Relaxed structures: Sc4AsSe3

In Sc4AsSe3, one As atom in 4 was replaced by Si, P or Sb. All runs used one cell of 32 atoms, in which the atoms and the lattice relaxed.

Si substituting for As in Sc4AsSe3 (I4/mmm), 1 in 4, relaxed in r2SCAN (VASP):
{"group": "I4/mmm", "cell": {"a": 7.723, "c": 22.027}, "sites": [["As", "2b", 0, 0, 0.5], ["As", "4d", 0, 0.5, 0.25], ["Sc", "4e", 0, 0, 0.1178], ["Sc", "4e", 0, 0, 0.3807], ["Sc", "8f", 0.25, 0.25, 0.25], ["Sc", "8g", 0, 0.5, 0.1305], ["Sc", "8h", 0.2449, 0.2449, 0], ["Se", "4c", 0, 0.5, 0], ["Se", "4e", 0, 0, 0.2497], ["Se", "16m", 0.2496, 0.2496, 0.3748], ["Si", "2a", 0, 0, 0]]}

Si substituting for As in Sc4AsSe3 (I4/mmm), 1 in 4, relaxed in PBEsol (VASP):
{"group": "I4/mmm", "cell": {"a": 7.632, "c": 21.714}, "sites": [["As", "2b", 0, 0, 0.5], ["As", "4d", 0, 0.5, 0.25], ["Sc", "4e", 0, 0, 0.1193], ["Sc", "4e", 0, 0, 0.3794], ["Sc", "8f", 0.25, 0.25, 0.25], ["Sc", "8g", 0, 0.5, 0.1294], ["Sc", "8h", 0.246, 0.246, 0], ["Se", "4c", 0, 0.5, 0], ["Se", "4e", 0, 0, 0.2496], ["Se", "16m", 0.2498, 0.2498, 0.3749], ["Si", "2a", 0, 0, 0]]}

P substituting for As in Sc4AsSe3 (I4/mmm), 1 in 4, relaxed in r2SCAN (VASP):
{"group": "I4/mmm", "cell": {"a": 7.707, "c": 21.984}, "sites": [["As", "2b", 0, 0, 0.5], ["As", "4d", 0, 0.5, 0.25], ["P", "2a", 0, 0, 0], ["Sc", "4e", 0, 0, 0.1153], ["Sc", "4e", 0, 0, 0.3811], ["Sc", "8f", 0.25, 0.25, 0.25], ["Sc", "8g", 0, 0.5, 0.1307], ["Sc", "8h", 0.2427, 0.2427, 0], ["Se", "4c", 0, 0.5, 0], ["Se", "4e", 0, 0, 0.2494], ["Se", "16m", 0.2499, 0.2499, 0.1249]]}

P substituting for As in Sc4AsSe3 (I4/mmm), 1 in 4, relaxed in PBEsol (VASP):
{"group": "I4/mmm", "cell": {"a": 7.618, "c": 21.676}, "sites": [["As", "2b", 0, 0, 0.5], ["As", "4d", 0, 0.5, 0.25], ["P", "2a", 0, 0, 0], ["Sc", "4e", 0, 0, 0.1165], ["Sc", "4e", 0, 0, 0.3798], ["Sc", "8f", 0.25, 0.25, 0.25], ["Sc", "8g", 0, 0.5, 0.1294], ["Sc", "8h", 0.243, 0.243, 0], ["Se", "4c", 0, 0.5, 0], ["Se", "4e", 0, 0, 0.2491], ["Se", "16m", 0.2499, 0.2499, 0.1249]]}

Sb substituting for As in Sc4AsSe3 (I4/mmm), 1 in 4, relaxed in r2SCAN (VASP):
{"group": "I4/mmm", "cell": {"a": 7.77, "c": 22.079}, "sites": [["As", "2b", 0, 0, 0.5], ["As", "4d", 0, 0.5, 0.25], ["Sb", "2a", 0, 0, 0], ["Sc", "4e", 0, 0, 0.1275], ["Sc", "4e", 0, 0, 0.38], ["Sc", "8f", 0.25, 0.25, 0.25], ["Sc", "8g", 0, 0.5, 0.1308], ["Sc", "8h", 0.2397, 0.2397, 0.5], ["Se", "4c", 0, 0.5, 0], ["Se", "4e", 0, 0, 0.2522], ["Se", "16m", 0.2499, 0.2499, 0.3748]]}

Sb substituting for As in Sc4AsSe3 (I4/mmm), 1 in 4, relaxed in PBEsol (VASP):
{"group": "I4/mmm", "cell": {"a": 7.677, "c": 21.776}, "sites": [["As", "2b", 0, 0, 0.5], ["As", "4d", 0, 0.5, 0.25], ["Sb", "2a", 0, 0, 0], ["Sc", "4e", 0, 0, 0.1287], ["Sc", "4e", 0, 0, 0.3789], ["Sc", "8f", 0.25, 0.25, 0.25], ["Sc", "8g", 0, 0.5, 0.1294], ["Sc", "8h", 0.24, 0.24, 0.5], ["Se", "4c", 0, 0.5, 0], ["Se", "4e", 0, 0, 0.2526], ["Se", "16m", 0.2499, 0.2499, 0.1251]]}
